Relaxed structures: Ta2CoAl3

In Ta2CoAl3, one Ta atom in 8 was replaced by Ti, Hf or W. All runs used one cell of 24 atoms, in which the atoms and the lattice relaxed.

Ta2CoAl3 (R-3m), relaxed in AM05 (VASP):
{"group": "R-3m", "cell": {"a": 5.052, "c": 11.714}, "sites": [["Al", "9d", 0, 0.5, 0.5], ["Co", "3a", 0, 0, 0], ["Ta", "6c", 0, 0, 0.3775]]}

Ta2CoAl3 (R-3m), relaxed in vdW-DF3-opt2 (Quantum ESPRESSO):
{"group": "R-3m", "cell": {"a": 5.083, "c": 11.747}, "sites": [["Al", "9d", 0, 0.5, 0.5], ["Co", "3a", 0, 0, 0], ["Ta", "6c", 0, 0, 0.3775]]}

Ta2CoAl3 (R-3m), relaxed in r2SCAN+SOC (our DFT code):
{"group": "R-3m", "cell": {"a": 5.061, "c": 11.779}, "sites": [["Al", "9d", 0, 0.5, 0.5], ["Co", "3a", 0, 0, 0], ["Ta", "6c", 0, 0, 0.3771]]}

Ta2CoAl3 (R-3m), relaxed in HSE06 (our DFT code):
{"group": "R-3m", "cell": {"a": 5.062, "c": 11.747}, "sites": [["Al", "9d", 0, 0.5, 0.5], ["Co", "3a", 0, 0, 0], ["Ta", "6c", 0, 0, 0.3772]]}

Ti substituting for Ta in Ta2CoAl3 (R-3m), 1 in 8, relaxed in r2SCAN (our DFT code):
{"group": "R3m", "cell": {"a": 10.123, "c": 11.789}, "sites": [["Al", "9b", 0.0834, 0.1669, 0.1657], ["Al", "9b", 0.1669, 0.0835, 0.8331], ["Al", "18c", 0.0833, 0.4165, 0.167], ["Co", "3a", 0, 0, 0.9993], ["Co", "9b", 0.0031, 0.5016, 0], ["Ta", "3a", 0, 0, 0.625], ["Ta", "9b", 0.0012, 0.5006, 0.3775], ["Ta", "9b", 0.0016, 0.5008, 0.6228], ["Ti", "3a", 0, 0, 0.3761]]}

Ti substituting for Ta in Ta2CoAl3 (R-3m), 1 in 8, relaxed in PBEsol (our DFT code):
{"group": "R3m", "cell": {"a": 10.106, "c": 11.719}, "sites": [["Al", "9b", 0.0834, 0.1668, 0.1663], ["Al", "9b", 0.1668, 0.0834, 0.8331], ["Al", "18c", 0.0835, 0.4168, 0.1668], ["Co", "3a", 0, 0, 0.9995], ["Co", "9b", 0.0019, 0.5009, 0.9999], ["Ta", "3a", 0, 0, 0.6246], ["Ta", "9b", 0.001, 0.5005, 0.3777], ["Ta", "9b", 0.0015, 0.5008, 0.6225], ["Ti", "3a", 0, 0, 0.3765]]}

Ti substituting for Ta in Ta2CoAl3 (R-3m), 1 in 8, relaxed in vdW-DF3-opt2 (Quantum ESPRESSO):
{"group": "R3m", "cell": {"a": 10.163, "c": 11.752}, "sites": [["Al", "9b", 0.0834, 0.1667, 0.1665], ["Al", "9b", 0.1669, 0.0834, 0.8331], ["Al", "18c", 0.0836, 0.4169, 0.1667], ["Co", "3a", 0, 0, 0.9995], ["Co", "9b", 0.0018, 0.5009, 0.9999], ["Ta", "3a", 0, 0, 0.6244], ["Ta", "9b", 0.001, 0.5005, 0.3777], ["Ta", "9b", 0.0016, 0.5008, 0.6225], ["Ti", "3a", 0, 0, 0.3765]]}

Ti substituting for Ta in Ta2CoAl3 (R-3m), 1 in 8, relaxed in r2SCAN+SOC (our DFT code):
{"group": "R3m", "cell": {"a": 10.12, "c": 11.788}, "sites": [["Al", "9b", 0.0834, 0.1668, 0.1658], ["Al", "9b", 0.1669, 0.0834, 0.8331], ["Al", "18c", "1/12", 0.4165, 0.167], ["Co", "3a", 0, 0, 0.9993], ["Co", "9b", 0.0031, 0.5016, 0], ["Ta", "3a", 0, 0, 0.625], ["Ta", "9b", 0.0011, 0.5006, 0.3774], ["Ta", "9b", 0.0016, 0.5008, 0.6229], ["Ti", "3a", 0, 0, 0.376]]}

Ti substituting for Ta in Ta2CoAl3 (R-3m), 1 in 8, relaxed in HSE06 (our DFT code):
{"group": "R3m", "cell": {"a": 10.123, "c": 11.747}, "sites": [["Al", "9b", 0.0834, 0.1667, 0.1637], ["Al", "9b", 0.1673, 0.0836, 0.8323], ["Al", "18c", 0.0829, 0.4159, 0.1684], ["Co", "3a", 0, 0, 0.998], ["Co", "9b", 0.0095, 0.5047, 0.0003], ["Ta", "3a", 0, 0, 0.6248], ["Ta", "9b", 0.0023, 0.5012, 0.3779], ["Ta", "9b", 0.0026, 0.5013, 0.6231], ["Ti", "3a", 0, 0, 0.3749]]}

Hf substituting for Ta in Ta2CoAl3 (R-3m), 1 in 8, relaxed in r2SCAN (our DFT code):
{"group": "R3m", "cell": {"a": 10.153, "c": 11.857}, "sites": [["Al", "9b", 0.0836, 0.1673, 0.1626], ["Al", "9b", 0.167, 0.0835, 0.8328], ["Al", "18c", 0.082, 0.4152, 0.1687], ["Co", "3a", 0, 0, 0.9981], ["Co", "9b", 0.0055, 0.5027, 0.0004], ["Hf", "3a", 0, 0, 0.3746], ["Ta", "3a", 0, 0, 0.6274], ["Ta", "9b", 0.0022, 0.5011, 0.3777], ["Ta", "9b", 0.0039, 0.5019, 0.6224]]}

Hf substituting for Ta in Ta2CoAl3 (R-3m), 1 in 8, relaxed in PBEsol (our DFT code):
{"group": "R3m", "cell": {"a": 10.136, "c": 11.786}, "sites": [["Al", "9b", 0.0836, 0.1672, 0.163], ["Al", "9b", 0.1669, 0.0835, 0.8327], ["Al", "18c", 0.0821, 0.4153, 0.1686], ["Co", "3a", 0, 0, 0.9982], ["Co", "9b", 0.0046, 0.5023, 0.0004], ["Hf", "3a", 0, 0, 0.3749], ["Ta", "3a", 0, 0, 0.6269], ["Ta", "9b", 0.0019, 0.501, 0.3778], ["Ta", "9b", 0.0036, 0.5018, 0.6221]]}

Hf substituting for Ta in Ta2CoAl3 (R-3m), 1 in 8, relaxed in vdW-DF3-opt2 (Quantum ESPRESSO):
{"group": "R3m", "cell": {"a": 10.193, "c": 11.824}, "sites": [["Al", "9b", 0.0836, 0.1672, 0.1627], ["Al", "9b", 0.167, 0.0835, 0.8326], ["Al", "18c", 0.0822, 0.4153, 0.1688], ["Co", "3a", 0, 0, 0.998], ["Co", "9b", 0.0054, 0.5027, 0.0005], ["Hf", "3a", 0, 0, 0.3748], ["Ta", "3a", 0, 0, 0.6268], ["Ta", "9b", 0.0021, 0.501, 0.3779], ["Ta", "9b", 0.0037, 0.5019, 0.6221]]}

Hf substituting for Ta in Ta2CoAl3 (R-3m), 1 in 8, relaxed in r2SCAN+SOC (our DFT code):
{"group": "R3m", "cell": {"a": 10.15, "c": 11.855}, "sites": [["Al", "9b", 0.0836, 0.1673, 0.1627], ["Al", "9b", 0.167, 0.0835, 0.8327], ["Al", "18c", 0.0821, 0.4152, 0.1687], ["Co", "3a", 0, 0, 0.9981], ["Co", "9b", 0.0054, 0.5027, 0.0004], ["Hf", "3a", 0, 0, 0.3745], ["Ta", "3a", 0, 0, 0.6274], ["Ta", "9b", 0.002, 0.501, 0.3775], ["Ta", "9b", 0.0039, 0.502, 0.6225]]}

Hf substituting for Ta in Ta2CoAl3 (R-3m), 1 in 8, relaxed in HSE06 (our DFT code):
{"group": "R3m", "cell": {"a": 10.159, "c": 11.824}, "sites": [["Al", "9b", 0.0837, 0.1674, 0.1604], ["Al", "9b", 0.1674, 0.0837, 0.8324], ["Al", "18c", 0.0816, 0.4146, 0.1699], ["Co", "3a", 0, 0, 0.9968], ["Co", "9b", 0.0108, 0.5054, 0.0005], ["Hf", "3a", 0, 0, 0.3735], ["Ta", "3a", 0, 0, 0.6279], ["Ta", "9b", 0.0032, 0.5016, 0.3781], ["Ta", "9b", 0.0049, 0.5025, 0.6226]]}

W substituting for Ta in Ta2CoAl3 (R-3m), 1 in 8, relaxed in r2SCAN (our DFT code):
{"group": "R3m", "cell": {"a": 10.106, "c": 11.718}, "sites": [["Al", "9b", 0.0832, 0.1665, 0.1684], ["Al", "9b", 0.1666, 0.0833, 0.8335], ["Al", "18c", 0.0002, 0.2494, 0.4991], ["Co", "3a", 0, 0, 0.0009], ["Co", "9b", 0.1674, 0.3349, 0.3328], ["Ta", "3a", 0, 0, 0.6193], ["Ta", "9b", 0.1672, 0.3345, 0.7105], ["Ta", "9b", 0.1686, 0.3372, 0.9568], ["W", "3a", 0, 0, 0.3794]]}

W substituting for Ta in Ta2CoAl3 (R-3m), 1 in 8, relaxed in PBEsol (our DFT code):
{"group": "R3m", "cell": {"a": 10.089, "c": 11.655}, "sites": [["Al", "9b", 0.0832, 0.1665, 0.1684], ["Al", "9b", 0.1666, 0.0833, 0.8336], ["Al", "18c", 0.0002, 0.2495, 0.499], ["Co", "3a", 0, 0, 0.0009], ["Co", "9b", 0.1675, 0.3349, 0.3329], ["Ta", "3a", 0, 0, 0.6191], ["Ta", "9b", 0.1672, 0.3345, 0.7108], ["Ta", "9b", 0.1684, 0.3369, 0.9565], ["W", "3a", 0, 0, 0.3796]]}

W substituting for Ta in Ta2CoAl3 (R-3m), 1 in 8, relaxed in AM05 (VASP):
{"group": "R3m", "cell": {"a": 10.083, "c": 11.656}, "sites": [["Al", "9b", 0.0832, 0.1664, 0.1684], ["Al", "9b", 0.1666, 0.0833, 0.8335], ["Al", "18c", 0.0002, 0.2495, 0.4991], ["Co", "3a", 0, 0, 0.0009], ["Co", "9b", 0.1674, 0.3348, 0.3329], ["Ta", "3a", 0, 0, 0.6191], ["Ta", "9b", 0.1673, 0.3345, 0.7108], ["Ta", "9b", 0.1684, 0.3368, 0.9565], ["W", "3a", 0, 0, 0.3796]]}

W substituting for Ta in Ta2CoAl3 (R-3m), 1 in 8, relaxed in vdW-DF3-opt2 (Quantum ESPRESSO):
{"group": "R3m", "cell": {"a": 10.147, "c": 11.69}, "sites": [["Al", "9b", 0.0832, 0.1665, 0.1684], ["Al", "9b", 0.1666, 0.0833, 0.8335], ["Al", "18c", 0.0002, 0.2495, 0.499], ["Co", "3a", 0, 0, 0.0009], ["Co", "9b", 0.1675, 0.335, 0.3328], ["Ta", "3a", 0, 0, 0.619], ["Ta", "9b", 0.1673, 0.3346, 0.7108], ["Ta", "9b", 0.1684, 0.3369, 0.9564], ["W", "3a", 0, 0, 0.3797]]}

W substituting for Ta in Ta2CoAl3 (R-3m), 1 in 8, relaxed in r2SCAN+SOC (our DFT code):
{"group": "R3m", "cell": {"a": 10.102, "c": 11.72}, "sites": [["Al", "9b", 0.0833, 0.1665, 0.1683], ["Al", "9b", 0.1666, 0.0833, 0.8336], ["Al", "18c", 0.0002, 0.2495, 0.4991], ["Co", "3a", 0, 0, 0.0009], ["Co", "9b", 0.1675, 0.3351, 0.3328], ["Ta", "3a", 0, 0, 0.6195], ["Ta", "9b", 0.1672, 0.3344, 0.7104], ["Ta", "9b", 0.1686, 0.3372, 0.9569], ["W", "3a", 0, 0, 0.3793]]}

W substituting for Ta in Ta2CoAl3 (R-3m), 1 in 8, relaxed in HSE06 (our DFT code):
{"group": "R3m", "cell": {"a": 10.102, "c": 11.682}, "sites": [["Al", "9b", 0.0832, 0.1665, 0.1684], ["Al", "9b", 0.1666, 0.0833, 0.8331], ["Al", "18c", 0.0003, 0.2491, 0.4994], ["Co", "3a", 0, 0, 0.0011], ["Co", "9b", 0.1669, 0.3339, 0.3329], ["Ta", "3a", 0, 0, 0.6192], ["Ta", "9b", 0.1672, 0.3344, 0.7106], ["Ta", "9b", 0.1693, 0.3387, 0.9565], ["W", "3a", 0, 0, 0.3791]]}
